Relaxed structures from a DFT study of interstitial H near the interface of pseudomorphic Al0.5Ga0.5N on GaN(0001)

They can include metastable forms and reference structures, such as a clean host or a free molecule. Learned potentials proposed many of the starting structures, and made any amorphous part.

A periodic cell (Al40Ga120HN160, net moment 1 μB), relaxed in r2SCAN:
321
Lattice="12.7344 0 0 0 11.0283 0 0 0 25.6158" pbc="T T T"
N 0.004 1.841 0.716
N 3.184 1.842 0.671
N 6.369 1.844 0.717
N 9.549 1.839 0.67
N 1.596 4.601 0.667
N 4.778 4.602 0.717
N 7.953 4.601 0.667
N 11.145 4.604 0.722
N 0.006 7.363 0.665
N 3.188 7.359 0.716
N 6.365 7.357 0.67
N 9.547 7.364 0.711
N 1.597 10.117 0.717
N 4.775 10.114 0.671
N 7.96 10.117 0.717
N 11.142 10.115 0.672
Ga 1.602 0.927 1.338
Ga 4.771 0.92 1.327
Ga 7.962 0.927 1.338
Ga 11.138 0.922 1.327
Ga 0.017 3.681 1.319
Ga 3.182 3.677 1.326
Ga 6.37 3.683 1.338
Ga 9.535 3.675 1.307
Ga 1.591 6.436 1.322
Ga 4.782 6.441 1.338
Ga 7.951 6.436 1.322
Ga 11.149 6.46 1.305
Ga 3.192 9.199 1.339
Ga 6.361 9.193 1.326
Ga 9.555 9.204 1.336
Ga 12.732 9.198 1.324
N 1.596 0.927 3.296
N 4.775 0.922 3.287
N 7.961 0.927 3.296
N 11.142 0.929 3.293
N 0.007 3.688 3.284
N 3.183 3.679 3.287
N 6.369 3.681 3.294
N 9.545 3.685 3.276
N 1.593 6.437 3.284
N 4.778 6.439 3.294
N 7.956 6.437 3.284
N 11.146 6.477 3.271
N 0 9.2 3.286
N 3.187 9.196 3.294
N 6.366 9.194 3.286
N 9.553 9.202 3.294
Ga 11.142 4.646 3.769
Ga 0.007 1.842 3.919
Ga 3.189 1.843 3.93
Ga 6.364 1.842 3.926
Ga 9.546 1.843 3.923
Ga 1.601 4.603 3.922
Ga 4.775 4.6 3.922
Ga 7.953 4.603 3.922
Ga 0.014 7.367 3.914
Ga 3.187 7.358 3.923
Ga 6.365 7.359 3.926
Ga 9.539 7.366 3.91
Ga 1.596 10.114 3.922
Ga 4.777 10.114 3.928
Ga 7.955 10.114 3.922
Ga 11.145 10.117 3.927
H 11.148 3.472 5.493
N 11.142 4.447 5.833
N 3.184 1.837 5.888
N 6.367 1.836 5.886
N 9.549 1.849 5.893
N 0.002 1.85 5.891
N 1.621 4.605 5.884
N 4.775 4.6 5.881
N 7.931 4.605 5.884
N 9.553 7.328 5.874
N 12.733 7.329 5.876
N 3.185 7.355 5.882
N 6.366 7.356 5.884
N 1.59 10.101 5.882
N 4.776 10.11 5.885
N 7.961 10.1 5.882
N 11.143 10.108 5.887
Ga 1.599 0.905 6.525
Ga 4.776 0.915 6.526
Ga 7.951 0.905 6.525
Ga 11.143 0.914 6.538
Ga 3.208 3.671 6.528
Ga 6.344 3.671 6.528
Ga 1.609 6.438 6.531
Ga 4.776 6.436 6.525
Ga 7.943 6.438 6.531
Ga 11.143 6.495 6.539
Ga 0.002 9.191 6.523
Ga 3.188 9.19 6.525
Ga 6.364 9.19 6.525
Ga 9.549 9.19 6.523
Ga 0.135 3.653 6.603
Ga 9.418 3.653 6.601
N 1.592 0.912 8.483
N 4.777 0.916 8.481
N 7.96 0.912 8.483
N 11.144 0.914 8.488
N 0.014 3.67 8.516
N 3.186 3.672 8.483
N 6.366 3.671 8.485
N 9.539 3.67 8.513
N 1.596 6.428 8.482
N 4.776 6.429 8.483
N 7.957 6.428 8.482
N 11.143 6.406 8.463
N 0 9.178 8.476
N 3.185 9.187 8.482
N 6.367 9.187 8.479
N 9.553 9.178 8.479
Ga 0.004 1.818 9.138
Ga 3.187 1.832 9.121
Ga 6.365 1.831 9.124
Ga 9.549 1.819 9.135
Ga 1.613 4.599 9.144
Ga 4.775 4.592 9.126
Ga 7.942 4.599 9.143
Ga 11.142 4.579 9.134
Ga 0.008 7.344 9.121
Ga 9.544 7.343 9.123
Ga 3.188 7.351 9.124
Ga 6.365 7.353 9.121
Ga 1.593 10.1 9.121
Ga 4.777 10.107 9.119
Ga 7.957 10.1 9.121
Ga 11.144 10.099 9.121
N 3.185 1.835 11.075
N 6.365 1.832 11.081
N 9.553 1.833 11.082
N 12.732 1.83 11.088
N 1.597 4.594 11.087
N 4.773 4.59 11.083
N 7.958 4.594 11.087
N 11.14 4.588 11.082
N 0 7.346 11.07
N 3.181 7.347 11.08
N 6.369 7.35 11.075
N 9.55 7.343 11.076
N 1.588 10.102 11.079
N 4.777 10.107 11.074
N 7.957 10.102 11.079
N 11.145 10.105 11.073
Ga 1.596 0.913 11.712
Ga 4.773 0.913 11.72
Ga 7.958 0.913 11.712
Ga 11.14 0.91 11.725
Ga 0.003 3.672 11.715
Ga 3.185 3.669 11.726
Ga 6.365 3.671 11.715
Ga 9.547 3.669 11.725
Ga 1.591 6.431 11.725
Ga 4.777 6.431 11.711
Ga 7.955 6.431 11.725
Ga 11.144 6.429 11.713
Ga 3.186 9.188 11.709
Ga 6.364 9.186 11.719
Ga 9.552 9.186 11.708
Ga 12.732 9.184 11.719
N 1.625 0.934 13.664
N 4.745 0.898 13.686
N 7.991 0.934 13.664
N 11.112 0.897 13.689
N 0.033 3.692 13.665
N 3.154 3.655 13.69
N 6.399 3.691 13.666
N 9.52 3.655 13.688
N 1.561 6.413 13.688
N 4.808 6.449 13.663
N 7.929 6.413 13.688
N 11.175 6.448 13.663
N 3.216 9.206 13.661
N 6.337 9.17 13.686
N 9.584 9.205 13.661
N 12.704 9.168 13.685
Ga 0.003 1.835 14.28
Al 3.185 1.835 14.268
Ga 6.369 1.835 14.28
Al 9.551 1.835 14.268
Al 1.593 4.593 14.268
Ga 4.778 4.594 14.281
Al 7.96 4.593 14.268
Ga 11.145 4.593 14.281
Al 0.001 7.35 14.268
Ga 3.186 7.352 14.279
Al 6.368 7.351 14.268
Ga 9.553 7.351 14.28
Ga 1.594 10.107 14.279
Al 4.776 10.107 14.266
Ga 7.961 10.107 14.279
Al 11.143 10.105 14.267
N 3.151 1.818 16.162
N 9.518 1.818 16.162
N 0.031 1.854 16.238
N 6.398 1.854 16.238
N 1.559 4.575 16.162
N 4.806 4.612 16.238
N 7.927 4.575 16.162
N 11.173 4.612 16.238
N 6.335 7.332 16.162
N 12.702 7.332 16.162
N 3.214 7.369 16.237
N 9.582 7.368 16.238
N 1.622 10.125 16.237
N 4.743 10.089 16.161
N 7.99 10.125 16.237
N 11.11 10.088 16.162
Al 1.597 0.92 16.8
Ga 4.768 0.913 16.804
Al 7.964 0.92 16.8
Ga 11.135 0.913 16.804
Al 0.005 3.678 16.801
Ga 3.176 3.67 16.804
Al 6.372 3.678 16.8
Ga 9.543 3.671 16.805
Ga 1.585 6.428 16.804
Al 4.78 6.435 16.8
Ga 7.952 6.428 16.804
Al 11.148 6.435 16.801
Al 3.189 9.192 16.799
Ga 6.36 9.185 16.804
Al 9.556 9.192 16.8
Ga 12.727 9.185 16.804
N 1.628 0.94 18.693
N 7.995 0.94 18.693
N 0.036 3.697 18.694
N 6.403 3.697 18.693
N 4.811 6.454 18.693
N 11.178 6.454 18.694
N 3.22 9.212 18.692
N 9.587 9.211 18.693
N 4.744 0.901 18.763
N 11.111 0.901 18.763
N 3.152 3.658 18.763
N 9.52 3.658 18.764
N 1.561 6.415 18.763
N 7.928 6.416 18.763
N 6.336 9.173 18.762
N 12.703 9.172 18.763
Ga 0.009 1.843 19.33
Al 3.18 1.836 19.329
Ga 6.375 1.843 19.33
Al 9.547 1.836 19.33
Al 1.588 4.593 19.33
Ga 4.784 4.601 19.329
Al 7.955 4.593 19.329
Ga 11.151 4.6 19.331
Ga 3.192 7.358 19.33
Al 6.363 7.351 19.329
Ga 9.559 7.358 19.33
Al 12.731 7.351 19.33
Ga 1.601 10.115 19.33
Al 4.772 10.108 19.329
Ga 7.967 10.115 19.33
Al 11.139 10.108 19.329
N 3.149 1.82 21.22
N 9.516 1.82 21.221
N 1.557 4.577 21.221
N 7.924 4.577 21.221
N 6.332 7.335 21.22
N 12.7 7.335 21.222
N 4.741 10.091 21.221
N 11.108 10.092 21.22
N 0.033 1.859 21.292
N 6.399 1.859 21.291
N 4.808 4.616 21.29
N 11.175 4.616 21.293
N 3.216 7.373 21.29
N 9.583 7.373 21.292
N 1.625 10.13 21.291
N 7.991 10.13 21.291
Al 1.598 0.924 21.858
Ga 4.768 0.916 21.857
Al 7.964 0.924 21.858
Ga 11.135 0.917 21.856
Al 0.006 3.681 21.859
Ga 3.176 3.673 21.856
Al 6.372 3.681 21.858
Ga 9.543 3.674 21.857
Ga 1.585 6.431 21.855
Al 4.781 6.439 21.858
Ga 7.95 6.431 21.855
Al 11.148 6.439 21.859
Al 3.189 9.196 21.858
Ga 6.359 9.188 21.857
Al 9.556 9.197 21.857
Ga 12.727 9.189 21.856
N 1.63 0.944 23.752
N 4.742 0.903 23.816
N 7.995 0.944 23.752
N 11.109 0.903 23.815
N 0.037 3.701 23.755
N 3.151 3.66 23.814
N 6.403 3.701 23.751
N 9.517 3.661 23.818
N 1.56 6.418 23.814
N 7.924 6.418 23.814
N 4.812 6.458 23.752
N 11.18 6.46 23.755
N 3.221 9.216 23.752
N 6.334 9.175 23.815
N 9.588 9.218 23.752
N 12.701 9.177 23.814
Ga 0.007 1.843 24.378
Al 3.183 1.841 24.389
Ga 6.372 1.845 24.381
Al 9.548 1.839 24.386
Al 1.593 4.599 24.384
Ga 4.782 4.602 24.38
Al 7.954 4.599 24.384
Ga 11.149 4.603 24.378
Al 0.002 7.358 24.382
Ga 3.191 7.36 24.38
Al 6.364 7.356 24.388
Ga 9.553 7.363 24.374
Ga 1.599 10.117 24.38
Al 4.774 10.112 24.389
Ga 7.963 10.117 24.38
Al 11.141 10.113 24.388

A periodic cell (Al40Ga120HN160, charge +1), relaxed in HSE06:
321
Lattice="12.7344 0 0 0 11.0283 0 0 0 25.6158" pbc="T T T"
N 0.008 1.808 0.696
N 3.183 1.839 0.675
N 6.368 1.842 0.72
N 9.543 1.805 0.653
N 1.618 4.606 0.653
N 4.777 4.6 0.717
N 7.928 4.606 0.652
N 0.023 7.371 0.653
N 3.189 7.355 0.719
N 6.362 7.352 0.674
N 9.529 7.373 0.696
N 1.602 10.109 0.718
N 4.774 10.109 0.676
N 7.954 10.109 0.717
N 11.141 10.104 0.674
N 11.144 4.596 0.819
Ga 9.46 3.624 1.236
Ga 1.611 0.911 1.342
Ga 4.771 0.915 1.329
Ga 7.95 0.91 1.342
Ga 11.138 0.908 1.323
Ga 0.091 3.63 1.252
Ga 3.195 3.672 1.329
Ga 6.356 3.678 1.342
Ga 1.597 6.436 1.324
Ga 4.78 6.438 1.342
Ga 7.945 6.436 1.323
Ga 11.148 6.536 1.252
Ga 0.005 9.203 1.328
Ga 3.194 9.192 1.342
Ga 6.357 9.186 1.329
Ga 9.546 9.208 1.341
N 0.035 3.657 3.241
N 9.51 3.653 3.23
Ga 11.138 4.593 3.176
N 11.144 6.475 3.241
N 1.591 0.922 3.299
N 4.773 0.919 3.291
N 7.962 0.921 3.299
N 11.141 0.922 3.286
N 3.179 3.677 3.291
N 6.37 3.679 3.299
N 1.586 6.431 3.287
N 4.777 6.434 3.299
N 7.961 6.431 3.287
N 3.185 9.191 3.299
N 6.365 9.188 3.291
N 9.553 9.191 3.298
N 12.732 9.188 3.291
Ga 3.186 1.839 3.934
Ga 6.365 1.837 3.931
Ga 9.553 1.83 3.934
Ga 12.731 1.83 3.931
Ga 1.597 4.602 3.935
Ga 4.774 4.596 3.931
Ga 7.953 4.602 3.934
Ga 0.008 7.355 3.934
Ga 3.185 7.353 3.93
Ga 6.366 7.354 3.933
Ga 9.542 7.354 3.931
Ga 1.594 10.108 3.93
Ga 4.776 10.11 3.933
Ga 7.955 10.108 3.93
Ga 11.143 10.109 3.933
H 11.159 4.605 5.138
N 0 1.844 5.889
N 3.184 1.839 5.891
N 6.368 1.839 5.889
N 9.552 1.844 5.889
N 1.587 4.593 5.89
N 4.776 4.597 5.888
N 7.965 4.594 5.889
N 3.18 7.35 5.888
N 6.371 7.35 5.89
N 9.556 7.351 5.888
N 12.73 7.352 5.89
N 1.592 10.109 5.887
N 4.776 10.108 5.89
N 7.958 10.109 5.888
N 11.143 10.114 5.89
N 11.145 4.597 6.143
Ga 1.597 0.914 6.529
Ga 4.776 0.918 6.528
Ga 7.954 0.915 6.529
Ga 11.143 0.921 6.535
Ga 3.191 3.676 6.53
Ga 6.361 3.676 6.529
Ga 1.592 6.434 6.535
Ga 4.775 6.434 6.529
Ga 7.96 6.434 6.535
Ga 0.003 9.198 6.53
Ga 3.185 9.189 6.528
Ga 6.366 9.189 6.529
Ga 9.548 9.197 6.53
Ga 0.055 3.645 6.596
Ga 9.499 3.647 6.591
Ga 11.143 6.497 6.596
N 1.591 0.919 8.486
N 4.776 0.92 8.483
N 7.96 0.919 8.486
N 11.143 0.921 8.488
N 0.01 3.67 8.528
N 3.184 3.678 8.484
N 6.367 3.678 8.486
N 9.542 3.671 8.523
N 1.59 6.433 8.488
N 4.775 6.433 8.485
N 7.961 6.433 8.488
N 11.142 6.446 8.528
N 0.001 9.191 8.484
N 3.183 9.19 8.485
N 6.367 9.19 8.482
N 9.55 9.191 8.486
Ga 0.001 1.827 9.146
Ga 3.185 1.839 9.123
Ga 6.365 1.838 9.125
Ga 9.55 1.829 9.142
Ga 1.603 4.6 9.143
Ga 4.775 4.595 9.126
Ga 7.951 4.6 9.142
Ga 11.142 4.595 9.146
Ga 0.01 7.361 9.143
Ga 3.184 7.353 9.126
Ga 6.367 7.354 9.123
Ga 9.541 7.359 9.146
Ga 1.593 10.109 9.126
Ga 4.777 10.111 9.121
Ga 7.956 10.109 9.126
Ga 11.144 10.109 9.125
N 3.185 1.84 11.076
N 6.365 1.838 11.082
N 9.553 1.836 11.089
N 12.732 1.833 11.095
N 1.597 4.599 11.09
N 4.773 4.594 11.082
N 7.959 4.598 11.089
N 11.14 4.594 11.096
N 0.005 7.356 11.09
N 3.182 7.351 11.082
N 6.369 7.354 11.076
N 9.545 7.353 11.095
N 1.59 10.108 11.082
N 4.778 10.111 11.075
N 7.956 10.108 11.082
N 11.145 10.11 11.079
Ga 1.597 0.919 11.717
Ga 4.773 0.918 11.722
Ga 7.958 0.919 11.717
Ga 11.14 0.915 11.733
Ga 0.004 3.676 11.72
Ga 3.184 3.674 11.728
Ga 6.366 3.676 11.717
Ga 9.547 3.674 11.731
Ga 1.593 6.434 11.733
Ga 4.777 6.435 11.713
Ga 7.953 6.434 11.732
Ga 11.144 6.437 11.72
Ga -0.001 9.192 11.729
Ga 3.186 9.192 11.712
Ga 6.364 9.189 11.723
Ga 9.551 9.195 11.719
N 1.624 0.937 13.668
N 4.745 0.902 13.687
N 7.989 0.937 13.668
N 11.113 0.901 13.695
N 0.031 3.694 13.67
N 3.154 3.659 13.691
N 6.397 3.694 13.668
N 9.52 3.659 13.694
N 1.563 6.417 13.694
N 7.928 6.417 13.694
N 4.806 6.451 13.665
N 11.173 6.452 13.671
N 3.214 9.208 13.664
N 6.337 9.173 13.687
N 9.582 9.21 13.669
N 12.704 9.175 13.693
Ga 0.004 1.84 14.287
Al 3.184 1.838 14.272
Ga 6.369 1.84 14.285
Al 9.549 1.838 14.274
Al 1.592 4.595 14.274
Ga 4.778 4.598 14.286
Al 7.957 4.595 14.274
Ga 11.145 4.597 14.288
Al -0.001 7.353 14.274
Ga 3.187 7.355 14.285
Al 6.365 7.353 14.272
Ga 9.553 7.355 14.287
Ga 1.596 10.111 14.286
Al 4.774 10.109 14.269
Ga 7.96 10.111 14.286
Al 11.142 10.109 14.276
N 3.152 1.82 16.167
N 9.519 1.82 16.169
N 0.029 1.856 16.244
N 6.396 1.855 16.242
N 1.56 4.577 16.169
N 4.804 4.612 16.242
N 7.927 4.577 16.169
N 11.172 4.612 16.245
N 6.335 7.334 16.167
N 12.702 7.334 16.169
N 3.213 7.37 16.242
N 9.58 7.369 16.244
N 1.621 10.127 16.242
N 4.743 10.091 16.164
N 7.988 10.127 16.242
N 11.111 10.091 16.17
Al 1.597 0.923 16.804
Ga 4.766 0.914 16.806
Al 7.964 0.923 16.804
Ga 11.134 0.915 16.809
Al 0.005 3.68 16.806
Ga 3.175 3.671 16.808
Al 6.373 3.68 16.804
Ga 9.542 3.672 16.81
Ga 1.583 6.428 16.809
Al 4.781 6.437 16.802
Ga 7.95 6.428 16.809
Al 11.148 6.437 16.806
Al 3.19 9.194 16.802
Ga 6.357 9.186 16.806
Al 9.556 9.193 16.804
Ga 12.726 9.185 16.808
N 1.625 0.94 18.699
N 7.994 0.94 18.699
N 0.033 3.697 18.702
N 6.402 3.697 18.699
N 4.81 6.454 18.696
N 11.177 6.452 18.702
N 3.219 9.211 18.696
N 9.585 9.209 18.699
N 4.744 0.901 18.765
N 11.111 0.903 18.77
N 3.152 3.659 18.768
N 9.52 3.659 18.771
N 1.56 6.415 18.77
N 7.928 6.415 18.77
N 6.335 9.173 18.765
N 12.704 9.171 18.768
Ga 0.009 1.845 19.333
Al 3.179 1.835 19.329
Ga 6.374 1.843 19.329
Al 9.545 1.837 19.333
Al 1.586 4.592 19.333
Ga 4.784 4.601 19.328
Al 7.954 4.592 19.333
Ga 11.151 4.601 19.335
Al 12.729 7.349 19.334
Ga 3.193 7.359 19.329
Al 6.361 7.351 19.329
Ga 9.56 7.357 19.333
Ga 1.602 10.114 19.329
Al 4.77 10.107 19.33
Ga 7.966 10.114 19.329
Al 11.137 10.106 19.328
N 3.151 1.818 21.222
N 9.515 1.821 21.23
N 1.556 4.574 21.231
N 7.926 4.574 21.23
N 6.331 7.334 21.222
N 12.698 7.332 21.231
N 4.741 10.09 21.224
N 11.108 10.089 21.221
N 0.032 1.858 21.3
N 6.396 1.856 21.291
N 4.806 4.615 21.291
N 11.173 4.613 21.305
N 3.216 7.372 21.292
N 9.583 7.37 21.3
N 1.624 10.127 21.292
N 7.988 10.127 21.291
Ga 11.133 0.911 21.848
Ga 1.587 6.43 21.849
Ga 7.945 6.431 21.848
Al 1.602 0.921 21.853
Ga 4.766 0.913 21.856
Al 7.959 0.921 21.853
Al 0.005 3.68 21.865
Ga 3.178 3.668 21.85
Al 6.369 3.677 21.853
Ga 9.542 3.672 21.861
Al 4.781 6.437 21.856
Al 11.148 6.436 21.865
Al 3.191 9.194 21.857
Ga 6.356 9.186 21.855
Al 9.555 9.197 21.852
Ga 12.726 9.189 21.85
N 7.988 0.938 23.75
N 6.398 3.694 23.749
N 1.634 0.937 23.75
N 4.742 0.899 23.819
N 11.109 0.894 23.809
N 0.032 3.699 23.777
N 3.155 3.654 23.812
N 9.52 3.659 23.841
N 1.564 6.417 23.81
N 7.919 6.418 23.809
N 4.811 6.453 23.755
N 11.178 6.45 23.778
N 3.221 9.211 23.755
N 6.332 9.171 23.817
N 9.584 9.217 23.75
N 12.703 9.177 23.812
Ga 0.009 1.822 24.357
Al 3.184 1.836 24.387
Ga 6.37 1.841 24.378
Al 9.545 1.819 24.369
Al 1.605 4.601 24.369
Ga 4.781 4.599 24.376
Al 7.939 4.601 24.369
Ga 11.148 4.598 24.39
Al 0.012 7.361 24.369
Ga 3.194 7.359 24.378
Al 6.359 7.353 24.387
Ga 9.539 7.367 24.357
Ga 1.603 10.112 24.376
Al 4.772 10.109 24.39
Ga 7.959 10.113 24.376
Al 11.14 10.104 24.384

A periodic cell (Al40Ga120HN160, net moment 1 μB), relaxed in HSE06:
321
Lattice="12.7344 0 0 0 11.0283 0 0 0 25.6158" pbc="T T T"
N 0.002 1.839 0.719
N 3.183 1.837 0.674
N 6.37 1.84 0.72
N 9.549 1.837 0.674
N 1.591 4.595 0.674
N 4.779 4.598 0.719
N 7.956 4.596 0.674
N 11.144 4.597 0.718
N 3.187 7.355 0.719
N 6.366 7.352 0.676
N 9.552 7.355 0.719
N 12.733 7.353 0.674
N 1.595 10.112 0.719
N 4.774 10.109 0.676
N 7.961 10.111 0.721
N 11.14 10.11 0.674
Ga 1.597 0.923 1.342
Ga 4.771 0.917 1.329
Ga 7.964 0.923 1.342
Ga 11.138 0.918 1.328
Ga 0.005 3.679 1.338
Ga 3.181 3.673 1.325
Ga 6.372 3.68 1.342
Ga 9.544 3.673 1.325
Ga 1.588 6.432 1.325
Ga 4.781 6.437 1.342
Ga 7.954 6.431 1.329
Ga 11.147 6.438 1.338
Ga 3.189 9.194 1.342
Ga 6.362 9.188 1.329
Ga 9.556 9.194 1.342
Ga 12.73 9.191 1.325
N 1.594 0.923 3.298
N 4.774 0.918 3.29
N 7.96 0.92 3.298
N 11.141 0.92 3.29
N 0.002 3.678 3.293
N 3.186 3.674 3.283
N 6.369 3.678 3.297
N 9.545 3.674 3.283
N 1.591 6.434 3.285
N 4.777 6.435 3.298
N 7.957 6.433 3.29
N 11.144 6.436 3.293
N 3.185 9.192 3.298
N 6.365 9.189 3.29
N 9.553 9.192 3.298
N 12.733 9.196 3.284
Ga -0.001 1.84 3.926
Ga 3.186 1.839 3.928
Ga 6.367 1.838 3.926
Ga 9.551 1.839 3.928
Ga 1.597 4.595 3.917
Ga 4.775 4.595 3.925
Ga 7.96 4.596 3.928
Ga 11.138 4.594 3.913
Ga 0.001 7.359 3.917
Ga 3.182 7.352 3.926
Ga 6.368 7.353 3.929
Ga 9.551 7.352 3.926
Ga 1.591 10.111 3.925
Ga 4.777 10.11 3.929
Ga 7.958 10.109 3.926
Ga 11.144 10.112 3.928
N 0 1.842 5.887
N 3.187 1.837 5.887
N 6.367 1.838 5.886
N 9.548 1.836 5.887
N 1.611 4.586 5.868
N 4.778 4.596 5.885
N 7.956 4.596 5.887
N 11.124 4.585 5.865
N 0.001 7.375 5.868
N 3.182 7.352 5.887
N 6.368 7.353 5.888
N 9.552 7.352 5.887
N 1.594 10.114 5.886
N 4.776 10.108 5.888
N 7.958 10.108 5.886
N 11.141 10.115 5.887
Ga 1.592 0.923 6.52
Ga 4.777 0.918 6.52
Ga 7.957 0.917 6.52
Ga 11.142 0.923 6.521
Ga 0 3.685 6.514
Ga 3.191 3.674 6.517
Ga 6.367 3.676 6.52
Ga 9.544 3.674 6.517
Ga 1.586 6.431 6.514
Ga 4.774 6.433 6.52
Ga 7.96 6.434 6.52
Ga 11.149 6.43 6.514
Ga 0 9.2 6.517
Ga 3.183 9.19 6.52
Ga 6.368 9.19 6.521
Ga 9.551 9.19 6.52
H 12.733 5.514 7.425
N 1.593 0.916 8.482
N 4.776 0.921 8.479
N 7.958 0.921 8.481
N 11.14 0.916 8.479
N -0.001 3.657 8.499
N 3.185 3.676 8.478
N 6.367 3.677 8.481
N 9.55 3.676 8.478
N 1.608 6.443 8.496
N 4.778 6.434 8.481
N 7.956 6.434 8.479
N 11.126 6.443 8.499
N 0 9.192 8.478
N 3.187 9.193 8.481
N 6.367 9.192 8.48
N 9.547 9.193 8.481
Ga 3.185 1.839 9.112
Ga 6.366 1.84 9.115
Ga 9.551 1.839 9.112
Ga 12.733 1.821 9.123
Ga 1.598 4.593 9.12
Ga 4.775 4.596 9.115
Ga 7.959 4.597 9.112
Ga 11.136 4.592 9.123
Ga 0.001 7.359 9.12
Ga 3.197 7.36 9.123
Ga 6.368 7.354 9.113
Ga 9.535 7.36 9.123
Ga 1.593 10.107 9.115
Ga 4.778 10.114 9.113
Ga 7.956 10.112 9.115
Ga 11.141 10.108 9.113
N 3.186 1.84 11.07
N 6.364 1.838 11.075
N 9.553 1.84 11.07
N 12.732 1.833 11.082
N 1.595 4.596 11.075
N 4.773 4.595 11.076
N 7.961 4.597 11.07
N 11.139 4.594 11.081
N 0.002 7.355 11.075
N 3.185 7.353 11.082
N 6.369 7.354 11.071
N 9.544 7.353 11.082
N 1.59 10.107 11.076
N 4.778 10.112 11.07
N 7.956 10.11 11.076
N 11.144 10.11 11.071
Ga 1.595 0.919 11.705
Ga 4.773 0.919 11.713
Ga 7.96 0.921 11.703
Ga 11.138 0.917 11.716
Ga 0.002 3.676 11.703
Ga 3.182 3.675 11.715
Ga 6.369 3.678 11.702
Ga 9.547 3.675 11.715
Ga 1.591 6.433 11.714
Ga 4.779 6.434 11.705
Ga 7.954 6.432 11.716
Ga 11.142 6.436 11.703
Ga 3.186 9.194 11.705
Ga 6.365 9.19 11.714
Ga 9.551 9.194 11.705
Ga 12.732 9.191 11.716
N 1.623 0.937 13.659
N 4.745 0.903 13.681
N 7.989 0.938 13.657
N 11.112 0.902 13.683
N 0.031 3.694 13.658
N 3.154 3.659 13.682
N 6.398 3.695 13.657
N 9.52 3.659 13.682
N 1.562 6.417 13.682
N 7.928 6.416 13.683
N 4.807 6.451 13.659
N 11.173 6.452 13.658
N 3.215 9.21 13.659
N 6.337 9.174 13.681
N 9.581 9.21 13.659
N 12.704 9.174 13.682
Ga 0.003 1.84 14.276
Al 3.183 1.838 14.263
Ga 6.37 1.841 14.276
Al 9.549 1.838 14.263
Al 1.591 4.595 14.262
Ga 4.778 4.597 14.277
Al 7.957 4.595 14.263
Ga 11.145 4.597 14.276
Al -0.001 7.352 14.262
Ga 3.186 7.355 14.276
Al 6.366 7.353 14.264
Ga 9.553 7.355 14.276
Ga 1.595 10.112 14.277
Al 4.775 10.11 14.263
Ga 7.961 10.112 14.276
Al 11.141 10.109 14.264
N 3.152 1.82 16.159
N 9.518 1.82 16.159
N 0.029 1.856 16.234
N 6.396 1.856 16.234
N 1.56 4.577 16.158
N 4.804 4.613 16.234
N 7.927 4.577 16.159
N 11.171 4.613 16.234
N 6.335 7.335 16.159
N 12.702 7.334 16.159
N 3.213 7.37 16.234
N 9.58 7.37 16.234
N 1.621 10.127 16.235
N 4.744 10.092 16.159
N 7.988 10.127 16.234
N 11.111 10.091 16.16
Al 1.597 0.923 16.798
Ga 4.767 0.915 16.802
Al 7.964 0.923 16.798
Ga 11.134 0.915 16.802
Al 0.005 3.68 16.797
Ga 3.175 3.672 16.802
Al 6.373 3.68 16.798
Ga 9.542 3.672 16.802
Ga 1.583 6.429 16.802
Al 4.781 6.437 16.798
Ga 7.95 6.429 16.802
Al 11.148 6.437 16.797
Al 3.189 9.194 16.798
Ga 6.358 9.186 16.802
Al 9.556 9.194 16.798
Ga 12.725 9.186 16.802
N 1.626 0.94 18.692
N 7.993 0.94 18.692
N 0.034 3.697 18.692
N 6.402 3.697 18.692
N 4.81 6.454 18.692
N 11.177 6.454 18.692
N 3.218 9.211 18.692
N 9.585 9.211 18.692
N 4.744 0.902 18.761
N 11.111 0.902 18.761
N 3.152 3.659 18.761
N 9.52 3.659 18.761
N 1.561 6.416 18.761
N 7.928 6.416 18.761
N 6.336 9.173 18.761
N 12.703 9.173 18.761
Ga 0.009 1.844 19.33
Al 3.178 1.836 19.329
Ga 6.376 1.844 19.33
Al 9.545 1.836 19.329
Al 1.587 4.593 19.329
Ga 4.784 4.601 19.33
Al 7.954 4.593 19.329
Ga 11.151 4.601 19.33
Al 12.729 7.35 19.329
Ga 3.192 7.358 19.33
Al 6.362 7.35 19.329
Ga 9.559 7.358 19.33
Ga 1.601 10.115 19.33
Al 4.77 10.107 19.329
Ga 7.967 10.115 19.33
Al 11.137 10.107 19.329
N 3.149 1.819 21.221
N 9.516 1.819 21.221
N 1.557 4.576 21.221
N 7.924 4.576 21.221
N 6.333 7.333 21.221
N 12.7 7.333 21.221
N 4.741 10.09 21.221
N 11.108 10.09 21.221
N 0.031 1.857 21.291
N 6.398 1.857 21.291
N 4.806 4.614 21.291
N 11.173 4.614 21.291
N 3.215 7.371 21.291
N 9.582 7.371 21.291
N 1.623 10.128 21.291
N 7.99 10.128 21.291
Al 1.598 0.923 21.86
Ga 4.766 0.914 21.859
Al 7.965 0.923 21.86
Ga 11.133 0.914 21.858
Al 0.006 3.68 21.86
Ga 3.174 3.671 21.859
Al 6.373 3.68 21.86
Ga 9.541 3.671 21.859
Ga 1.582 6.429 21.858
Al 4.781 6.438 21.86
Ga 7.949 6.429 21.859
Al 11.148 6.438 21.86
Al 3.189 9.194 21.86
Ga 6.358 9.185 21.859
Al 9.556 9.194 21.86
Ga 12.725 9.186 21.859
N 1.628 0.941 23.754
N 4.742 0.9 23.817
N 7.994 0.94 23.755
N 11.109 0.901 23.816
N 0.036 3.697 23.755
N 3.151 3.658 23.817
N 6.403 3.697 23.755
N 9.517 3.658 23.817
N 1.559 6.415 23.817
N 7.925 6.415 23.817
N 4.811 6.455 23.755
N 11.178 6.455 23.755
N 3.22 9.212 23.755
N 6.334 9.172 23.818
N 9.586 9.212 23.755
N 12.701 9.172 23.817
Ga 0.006 1.842 24.383
Al 3.181 1.837 24.392
Ga 6.373 1.842 24.384
Al 9.547 1.837 24.392
Al 1.589 4.594 24.391
Ga 4.782 4.6 24.383
Al 7.955 4.594 24.392
Ga 11.148 4.599 24.382
Ga 3.19 7.357 24.383
Al 6.364 7.351 24.393
Ga 9.556 7.357 24.383
Al 12.731 7.352 24.391
Ga 1.598 10.114 24.383
Al 4.772 10.108 24.393
Ga 7.965 10.113 24.384
Al 11.139 10.109 24.392
